Relaxed structures: C2/m TaAs2(10-1) on Fm-3m LaSe(100)

5 cells of TaAs2(10-1) on 8 of LaSe(100), with [101] along [011]; the film is strained by +1.0% and −1.1% in the plane and +0.2% along its normal. The learned potential PET-MAD placed the film on the substrate, for up to three pairs of terminations. DFT then relaxed up to 6 Å on each side of the interface, with the rest of the substrate held and the rest of the film rigid, and the same atoms of each slab alone.

The interface (80 As, 32 La, 32 Se and 40 Ta atoms), relaxed in r2SCAN+rVV10:
184
Lattice="8.6033 0 0 0 17.2066 0 0 0 40.32" pbc="T T F"
Se 4.301 0.008 7.315
Se 8.602 0.008 7.315
Se 4.301 4.31 7.315
Se 8.602 4.31 7.315
Se 4.301 8.611 7.315
Se 8.602 8.611 7.315
Se 4.301 12.913 7.315
Se 8.602 12.913 7.315
La 2.149 2.159 7.609
La 6.45 2.159 7.609
La 2.149 6.461 7.609
La 6.45 6.461 7.609
La 2.149 10.762 7.609
La 6.45 10.762 7.609
La 2.149 15.064 7.609
La 6.45 15.064 7.609
La -0.001 0.003 10.465
La 4.301 0.003 10.465
Se 2.15 2.154 10.51
Se 6.451 2.154 10.51
La -0.001 4.304 10.465
La 4.301 4.304 10.465
Se 2.15 6.455 10.51
Se 6.451 6.455 10.51
La -0.001 8.606 10.465
La 4.301 8.606 10.465
Se 2.15 10.757 10.51
Se 6.451 10.757 10.51
La -0.001 12.908 10.465
La 4.301 12.908 10.465
Se 2.15 15.059 10.51
Se 6.451 15.059 10.51
La 2.089 2.162 13.43
La 2.089 6.445 13.43
La 6.423 2.161 13.476
La 6.423 6.446 13.476
La 2.099 10.74 13.471
La 6.429 10.739 13.504
La 2.099 15.073 13.471
La 6.429 15.074 13.504
Se 4.263 0.015 13.645
Se 4.258 4.303 13.645
Se 8.548 4.303 13.624
Se 4.263 8.591 13.644
Se 4.265 12.906 13.563
Se 8.563 12.906 13.645
Se 8.556 0.014 13.656
Se 8.556 8.593 13.656
Se 1.966 2.232 16.343
Se 1.967 6.374 16.343
Se 2.061 10.691 16.447
Se 2.061 15.122 16.447
Se 6.396 2.212 16.493
Se 6.396 6.394 16.493
Se 6.424 10.703 16.566
La 4.29 12.907 16.601
Se 6.424 15.11 16.566
La 4.162 0.211 16.843
La 4.162 8.395 16.842
La 4.133 4.303 16.931
La 8.594 12.907 16.858
La 8.544 0.176 17.188
La 8.499 4.303 17.208
La 8.545 8.43 17.188
As 3.812 2.506 19.294
As 3.812 6.098 19.294
As 3.779 9.538 19.439
As 3.74 12.905 19.44
As 3.779 16.272 19.438
As 0.275 2.499 19.616
As 0.275 6.106 19.616
As 0.199 12.905 19.828
As 0.197 9.528 19.879
As 0.196 16.283 19.879
Ta 2.053 4.302 20.484
Ta 2.041 0.823 20.568
Ta 2.041 7.781 20.568
Ta 2.031 11.195 20.624
Ta 2.03 14.615 20.624
Ta 4.898 4.302 21.043
Ta 4.905 0.832 21.096
Ta 4.905 7.772 21.096
Ta 4.904 11.192 21.157
Ta 4.904 14.619 21.157
As 6.943 2.576 21.327
As 6.943 6.028 21.328
As 6.925 12.906 21.44
As 6.908 9.475 21.476
As 6.908 16.336 21.475
As 3.213 2.585 22.249
As 3.213 6.019 22.249
As 3.229 9.464 22.32
As 3.223 12.905 22.338
As 3.229 16.347 22.32
As 0.788 0.862 22.931
As 0.796 4.302 22.898
As 0.788 7.742 22.931
As 0.786 11.182 22.965
As 0.786 14.63 22.965
As 5.718 4.302 23.55
As 5.718 0.879 23.587
As 5.719 7.725 23.587
As 5.728 11.176 23.627
As 5.728 14.635 23.627
Ta 7.659 2.587 24.053
Ta 7.659 6.018 24.053
Ta 7.657 9.456 24.099
Ta 7.66 12.906 24.094
Ta 7.657 16.356 24.099
Ta 1.981 2.581 24.674
Ta 1.981 6.022 24.674
Ta 1.981 9.464 24.674
Ta 1.981 12.905 24.674
Ta 1.981 16.346 24.674
As 3.929 0.855 25.211
As 3.929 4.296 25.211
As 3.929 7.737 25.211
As 3.929 11.179 25.211
As 3.929 14.62 25.211
As 0.258 0.866 25.853
As 0.258 4.307 25.853
As 0.258 7.748 25.853
As 0.258 11.19 25.853
As 0.258 14.631 25.853
As 6.469 2.575 26.574
As 6.469 6.016 26.574
As 6.469 9.458 26.574
As 6.469 12.899 26.574
As 6.469 16.34 26.574
As 2.798 2.579 27.212
As 2.798 6.02 27.212
As 2.798 9.461 27.212
As 2.798 12.903 27.212
As 2.798 16.344 27.212
Ta 4.746 0.861 27.749
Ta 4.746 4.302 27.749
Ta 4.746 7.743 27.749
Ta 4.746 11.185 27.749
Ta 4.746 14.626 27.749
Ta 7.668 0.858 28.332
Ta 7.668 4.3 28.332
Ta 7.668 7.741 28.332
Ta 7.668 11.182 28.332
Ta 7.668 14.624 28.332
As 1.007 2.576 28.829
As 1.007 6.017 28.829
As 1.007 9.459 28.829
As 1.007 12.9 28.829
As 1.007 16.341 28.829
As 5.948 2.579 29.49
As 5.948 6.021 29.49
As 5.948 9.462 29.49
As 5.948 12.903 29.49
As 5.948 16.345 29.49
As 3.525 0.856 30.129
As 3.525 4.297 30.129
As 3.525 7.739 30.129
As 3.525 11.18 30.129
As 3.525 14.621 30.129
As 8.426 0.858 30.988
As 8.426 4.299 30.988
As 8.426 7.74 30.988
As 8.426 11.182 30.988
As 8.426 14.623 30.988
Ta 1.853 2.579 31.315
Ta 1.853 6.02 31.315
Ta 1.853 9.461 31.315
Ta 1.853 12.903 31.315
Ta 1.853 16.344 31.315
Ta 4.755 2.58 31.856
Ta 4.755 6.021 31.856
Ta 4.755 9.462 31.856
Ta 4.755 12.904 31.856
Ta 4.755 16.345 31.856
As 6.585 0.858 32.574
As 6.585 4.299 32.574
As 6.585 7.741 32.574
As 6.585 11.182 32.574
As 6.585 14.623 32.574
As 3.001 0.858 33.023
As 3.001 4.299 33.023
As 3.001 7.74 33.023
As 3.001 11.182 33.023
As 3.001 14.623 33.023

The strained slab of C2/m TaAs2(10-1) alone (80 As and 40 Ta atoms), relaxed in r2SCAN+rVV10:
120
Lattice="8.6033 0 0 0 17.2066 0 0 0 26.88" pbc="T T F"
As 3.69 2.58 6.588
As 3.691 6.021 6.589
As 3.691 9.463 6.588
As 3.69 12.904 6.588
As 3.691 16.345 6.589
As 0.085 2.58 7.072
As 0.085 6.021 7.072
As 0.085 9.463 7.072
As 0.085 12.904 7.072
As 0.085 16.345 7.072
Ta 1.928 0.86 7.778
Ta 1.928 4.301 7.778
Ta 1.928 7.742 7.778
Ta 1.928 11.184 7.778
Ta 1.928 14.625 7.778
Ta 4.826 0.86 8.315
Ta 4.826 4.301 8.315
Ta 4.826 7.742 8.315
Ta 4.826 11.184 8.315
Ta 4.826 14.624 8.315
As 6.852 2.58 8.673
As 6.852 6.021 8.673
As 6.852 9.463 8.673
As 6.852 12.904 8.673
As 6.852 16.345 8.673
As 3.128 2.58 9.497
As 3.128 6.022 9.497
As 3.128 9.463 9.497
As 3.128 12.904 9.497
As 3.128 16.346 9.497
As 0.723 0.861 10.168
As 0.723 4.302 10.167
As 0.723 7.743 10.168
As 0.723 11.184 10.168
As 0.723 14.626 10.168
As 5.632 0.86 10.824
As 5.632 4.302 10.825
As 5.632 7.743 10.824
As 5.632 11.184 10.825
As 5.632 14.626 10.825
Ta 7.578 2.582 11.314
Ta 7.578 6.023 11.314
Ta 7.578 9.464 11.314
Ta 7.578 12.905 11.314
Ta 7.578 16.347 11.315
Ta 1.899 2.581 11.903
Ta 1.899 6.022 11.903
Ta 1.899 9.464 11.903
Ta 1.899 12.905 11.903
Ta 1.899 16.346 11.903
As 3.847 0.855 12.44
As 3.847 4.296 12.44
As 3.847 7.737 12.44
As 3.847 11.179 12.44
As 3.847 14.62 12.44
As 0.176 0.866 13.082
As 0.176 4.307 13.082
As 0.176 7.748 13.082
As 0.176 11.19 13.082
As 0.176 14.631 13.082
As 6.387 2.575 13.803
As 6.387 6.016 13.803
As 6.387 9.458 13.803
As 6.387 12.899 13.803
As 6.387 16.34 13.803
As 2.716 2.579 14.441
As 2.716 6.02 14.441
As 2.716 9.461 14.441
As 2.716 12.903 14.441
As 2.716 16.344 14.441
Ta 4.664 0.861 14.978
Ta 4.664 4.302 14.978
Ta 4.664 7.743 14.978
Ta 4.664 11.185 14.978
Ta 4.664 14.626 14.978
Ta 7.585 0.858 15.56
Ta 7.585 4.3 15.56
Ta 7.585 7.741 15.56
Ta 7.585 11.182 15.56
Ta 7.585 14.623 15.56
As 0.924 2.576 16.058
As 0.924 6.017 16.058
As 0.924 9.459 16.058
As 0.924 12.9 16.058
As 0.924 16.341 16.058
As 5.866 2.579 16.718
As 5.866 6.021 16.718
As 5.866 9.462 16.718
As 5.866 12.903 16.718
As 5.866 16.344 16.718
As 3.442 0.856 17.358
As 3.442 4.297 17.358
As 3.442 7.739 17.358
As 3.442 11.18 17.358
As 3.442 14.621 17.358
As 8.344 0.858 18.216
As 8.344 4.299 18.216
As 8.344 7.74 18.216
As 8.344 11.181 18.216
As 8.344 14.623 18.216
Ta 1.771 2.579 18.544
Ta 1.771 6.02 18.544
Ta 1.771 9.461 18.544
Ta 1.771 12.903 18.544
Ta 1.771 16.344 18.544
Ta 4.673 2.58 19.084
Ta 4.673 6.021 19.084
Ta 4.673 9.462 19.084
Ta 4.673 12.903 19.084
Ta 4.673 16.345 19.084
As 6.503 0.858 19.803
As 6.503 4.299 19.803
As 6.503 7.74 19.803
As 6.503 11.182 19.803
As 6.503 14.623 19.803
As 2.919 0.858 20.252
As 2.919 4.299 20.252
As 2.919 7.74 20.252
As 2.919 11.182 20.252
As 2.919 14.623 20.252
